Relaxed structures from a DFT study of an interstitial N2 molecule in amorphous In-Ga-Zn oxide (In:Ga:Zn = 10:1:1)

They can include metastable forms and reference structures, such as a clean host or a free molecule. Learned potentials proposed many of the starting structures, and made any amorphous part.

A periodic cell (Ga6In60N2O105Zn6), relaxed in r2SCAN:
179
Lattice="13.3122 0 0 0 13.3122 0 0 0 13.3122" pbc="T T T"
O 5.165 6.334 0.028
In 12.157 8.771 0.255
In 2.225 2.829 0.426
Zn 7.111 6.001 0.477
O 2.921 0.773 0.615
In 9.999 3.692 0.829
O 10.017 8.145 0.808
O 6.432 4.147 0.903
O 9.084 5.588 0.889
Zn 4.796 10.949 0.907
O 1.185 11.718 0.916
In 7.442 12.556 0.861
O 5.814 9.276 1
O 6.223 0.987 1.081
O 10.991 1.75 1.113
O 3.656 4.193 1.109
In 7.995 8.833 1.058
Zn 12.938 1.98 1.227
In 2.698 6.165 1.196
O 3.351 8.15 1.238
In 12.371 12.187 1.229
Ga 7.308 2.535 1.361
In 1.925 9.756 1.496
O 11.834 4.667 1.582
O 8.211 10.763 1.641
O 12.507 7.389 1.808
O 12.098 10.255 1.84
In 10.679 6.516 2.012
O 0.149 0.382 2.186
O 3.443 11.114 2.202
O 1.253 2.868 2.317
O 7.112 7.269 2.28
O 8.848 2.927 2.507
In 5.06 8.007 2.538
In 2.211 12.953 2.528
O 8.159 0.019 2.75
In 5.29 4.368 2.736
O 1.494 5.901 2.928
In 9.967 1.155 2.964
O 6.359 2.582 3.109
O 4.228 6.184 3.059
O 5.947 11.825 3.132
O 11.071 12.643 3.054
In 13.147 4.162 3.247
In 5.9 0.59 3.515
O 1.475 9.085 3.461
O 3.799 0.632 3.607
In 0.145 7.53 3.59
In 8.011 11.356 3.608
Ga 7.862 6.48 3.745
O 9.678 6.359 3.801
In 11.366 10.513 3.777
O 11.815 2.427 3.928
In 12.697 0.393 4.248
In 2.51 2.392 4.153
O 3.935 3.874 4.245
O 6.914 4.98 4.227
Ga 2.818 5.381 4.209
O 9.432 9.812 4.152
In 4.338 10.989 4.179
O 4.877 8.99 4.345
O 1.388 0.706 4.512
O 12.479 5.844 4.469
O 2.354 11.572 4.559
In 7.803 2.957 4.679
O 1.302 4.04 4.84
O 12.292 8.898 4.857
O 9.361 1.36 4.997
O 12.77 11.638 4.958
O 7.438 7.401 5.304
In 0.992 10.112 5.263
O 6.543 1.208 5.484
In 10.653 5.633 5.518
O 7.696 11.553 5.598
O 9.408 3.972 5.834
O 2.675 6.333 5.768
In 8.79 8.854 5.859
In 2.818 13.161 5.853
In 11.062 2.457 5.993
In 4.157 8.03 6.044
O 3.208 1.844 6.242
In 0.56 5.422 6.236
O 4.635 11.797 6.182
O 12.266 0.767 6.311
In 6.745 5.688 6.387
In 8.701 13.287 6.428
O 2.572 9.327 6.548
O 6.889 3.587 6.663
O 11.938 4.366 6.721
O 10.16 7.37 6.665
In 5.207 2.327 6.779
O 0.32 7.38 6.869
In 11.957 8.555 7
O 10.281 11.916 7.035
O 5.045 6.491 7.073
In 12.377 12.077 7.072
In 6.492 10.903 7.236
O 0.09 10.174 7.253
Zn 2.225 2.883 7.629
Zn 3.412 5.476 7.596
O 5.097 9.302 7.616
O 8.14 9.575 7.647
O 9.787 1.665 7.681
O 2.134 12.427 7.721
In 3.555 10.863 7.831
In 8.659 3.459 7.929
O 4.062 3.733 7.988
O 1.192 4.473 7.953
O 8.012 5.583 8.097
O 7.572 12.617 8.055
In 1.501 8.456 8.228
O 5.322 1.481 8.698
In 9.752 6.532 8.717
O 11.134 9.449 8.717
In 9.557 10.809 8.651
In 12.452 4.541 8.871
O 11.811 6.639 8.893
O 2.848 6.843 8.862
O 5.202 11.732 9.085
O 12.663 12.833 9.073
Ga 6.22 13.307 9.104
In 11.115 1.071 9.233
O 10.251 4.394 9.174
O 2.266 1.917 9.325
O 12.6 2.513 9.441
O 2.942 9.681 9.447
In 4.538 8.089 9.469
In 1.493 13.236 9.522
O 6.429 7.258 9.733
O 7.781 3.253 9.853
In 4.184 2.787 9.985
In 6.877 5.254 9.992
O 10.204 12.457 10.097
O 0.662 8.086 10.174
O 8.137 10.68 10.252
O 9.524 7.763 10.412
In 11.829 8.187 10.359
O 4.975 4.73 10.572
O 7.086 0.208 10.711
O 0.311 4.828 10.683
In 7.582 8.692 10.708
O 9.992 1.918 10.831
In 1.821 6.298 10.803
In 0.883 2.708 10.873
Ga 9.617 3.799 10.854
O 1.087 11.422 10.893
In 12.257 11.744 10.93
Ga 8.499 12.362 10.923
O 5.578 9.349 11.098
In 4.764 11.259 11.121
O 3.67 13.056 11.286
O 0.846 0.677 11.383
Zn 7.391 2.067 11.382
O 8.453 5.217 11.388
O 3.262 7.72 11.353
In 1.815 9.469 11.394
O 11.979 9.822 11.645
O 2.883 3.271 11.748
O 5.471 2.361 11.822
O 10.832 4.246 12.249
O 11.751 6.98 12.237
In 9.622 6.684 12.355
N 9.309 10.072 12.484
In 1.958 12.612 12.509
In 10.279 0.973 12.627
In 4.83 4.333 12.621
O 7.669 7.699 12.634
O 3.404 10.43 12.588
O 8.814 12.83 12.671
O 11.845 12.873 12.665
In 12.764 5.073 12.759
In 4.681 8.29 12.752
In 4.802 0.689 12.85
O 1.452 5.811 12.905
O 0.233 3.017 12.997
N 10.062 10.697 12.975
O 5.757 12.034 12.95
O 8.462 2.378 13.111
O 0.902 8.954 13.215

A periodic cell (Ga6In60N2O105Zn6), relaxed in HSE06:
179
Lattice="13.3122 0 0 0 13.3122 0 0 0 13.3122" pbc="T T T"
In 12.163 8.765 0.254
In 2.224 2.852 0.42
Zn 7.133 5.987 0.48
O 2.906 0.806 0.596
In 9.997 3.683 0.822
O 10.009 8.149 0.831
O 6.41 4.137 0.912
O 9.093 5.587 0.854
Zn 4.795 10.906 0.891
O 1.212 11.73 0.902
In 7.439 12.566 0.857
O 5.793 9.227 0.996
O 6.218 0.983 1.087
O 10.995 1.74 1.107
O 3.628 4.248 1.067
In 7.987 8.827 1.067
Zn 12.94 1.988 1.24
In 2.621 6.167 1.192
O 3.338 8.109 1.229
In 12.397 12.191 1.245
Ga 7.309 2.532 1.358
In 1.938 9.754 1.488
O 11.819 4.664 1.589
O 8.088 10.745 1.67
O 12.485 7.394 1.812
O 12.122 10.262 1.843
In 10.668 6.506 1.995
O 0.179 0.376 2.2
O 3.449 11.104 2.199
O 1.225 2.892 2.306
O 7.117 7.26 2.287
O 8.855 2.916 2.49
In 5.049 7.985 2.531
In 2.221 12.95 2.507
O 8.194 0.007 2.711
In 5.28 4.364 2.734
O 1.482 5.928 2.937
In 9.966 1.158 2.972
O 6.367 2.592 3.095
O 4.236 6.173 3.055
O 11.097 12.66 3.054
O 5.927 11.883 3.193
In 13.125 4.169 3.252
O 1.442 9.104 3.445
In 5.836 0.631 3.514
O 3.745 0.676 3.552
In 0.123 7.544 3.581
In 7.996 11.396 3.618
Ga 7.864 6.455 3.746
O 9.68 6.327 3.783
In 11.375 10.517 3.769
O 11.803 2.414 3.935
In 2.468 2.393 4.161
O 3.891 3.866 4.189
O 6.91 4.968 4.247
Ga 2.811 5.389 4.198
O 9.44 9.869 4.185
In 4.332 10.989 4.181
In 12.698 0.386 4.253
O 4.847 8.986 4.324
O 12.476 5.852 4.472
O 1.364 0.724 4.573
O 2.361 11.594 4.553
In 7.772 2.941 4.705
O 1.282 4.055 4.823
O 12.289 8.899 4.85
O 9.325 1.345 5.01
O 12.766 11.63 4.955
O 7.482 7.379 5.308
In 1.003 10.129 5.25
O 6.449 1.279 5.452
In 10.647 5.615 5.507
O 7.699 11.619 5.593
O 9.4 3.958 5.835
O 2.672 6.332 5.759
In 8.824 8.828 5.849
In 2.801 13.165 5.871
In 11.044 2.449 5.986
In 4.16 8.044 6.04
O 3.212 1.84 6.243
In 0.555 5.424 6.229
O 4.619 11.79 6.182
O 12.211 0.74 6.298
In 6.769 5.685 6.4
O 2.574 9.329 6.544
In 8.77 13.259 6.47
O 6.893 3.592 6.701
O 11.927 4.355 6.702
O 10.189 7.355 6.657
In 5.194 2.342 6.805
O 0.318 7.369 6.897
O 5.056 6.494 7.017
In 11.977 8.556 6.975
O 10.291 11.887 7.081
In 12.37 12.067 7.067
O 0.091 10.18 7.224
In 6.503 10.922 7.204
Zn 2.221 2.876 7.642
Zn 3.431 5.489 7.579
O 5.109 9.319 7.604
O 8.158 9.607 7.596
O 9.796 1.659 7.695
O 2.155 12.425 7.738
In 3.57 10.861 7.838
In 8.665 3.451 7.943
O 1.168 4.461 7.929
O 4.045 3.736 7.995
O 7.539 12.63 8.033
O 8.031 5.582 8.108
In 1.517 8.447 8.22
O 5.323 1.492 8.714
In 9.777 6.507 8.719
O 11.155 9.415 8.695
In 9.579 10.755 8.675
In 12.459 4.518 8.855
O 11.818 6.602 8.927
O 2.861 6.849 8.856
O 5.187 11.736 9.111
O 12.657 12.815 9.071
Ga 6.206 13.304 9.105
In 11.128 1.068 9.245
O 10.262 4.369 9.168
O 2.269 1.902 9.335
O 12.614 2.501 9.433
O 2.939 9.669 9.433
In 4.537 8.097 9.472
In 1.466 13.235 9.509
O 6.42 7.254 9.728
O 7.824 3.258 9.881
In 4.183 2.789 9.992
In 6.909 5.264 10.007
O 10.216 12.436 10.099
O 0.668 8.098 10.165
O 8.172 10.655 10.27
O 9.522 7.764 10.374
In 11.835 8.176 10.352
O 5.033 4.686 10.572
O 7.104 0.195 10.69
O 0.322 4.82 10.668
In 7.579 8.686 10.689
O 10.032 1.902 10.845
In 1.793 6.313 10.795
In 0.892 2.709 10.867
Ga 9.63 3.787 10.854
O 1.082 11.422 10.911
In 12.254 11.724 10.94
Ga 8.512 12.35 10.916
O 5.574 9.338 11.082
In 4.77 11.248 11.14
O 3.249 7.702 11.344
O 3.663 13.019 11.336
O 0.829 0.68 11.358
Zn 7.374 2.051 11.384
O 8.496 5.244 11.37
In 1.823 9.471 11.392
O 11.958 9.803 11.636
O 2.881 3.284 11.735
O 5.451 2.339 11.838
O 11.736 6.976 12.238
O 10.845 4.204 12.254
In 9.619 6.728 12.341
In 1.928 12.653 12.5
In 10.284 0.959 12.636
In 4.84 4.338 12.613
O 7.724 7.773 12.611
N 9.573 10.188 12.574
O 3.441 10.353 12.585
In 12.746 5.052 12.731
In 4.669 8.271 12.736
O 11.839 12.839 12.678
O 8.786 12.859 12.658
In 4.792 0.68 12.87
O 1.398 5.84 12.893
O 0.248 3.013 12.989
O 5.75 12.034 12.965
O 8.458 2.386 13.106
O 0.897 8.987 13.213
O 5.254 6.335 13.252
N 10.05 10.849 13.295
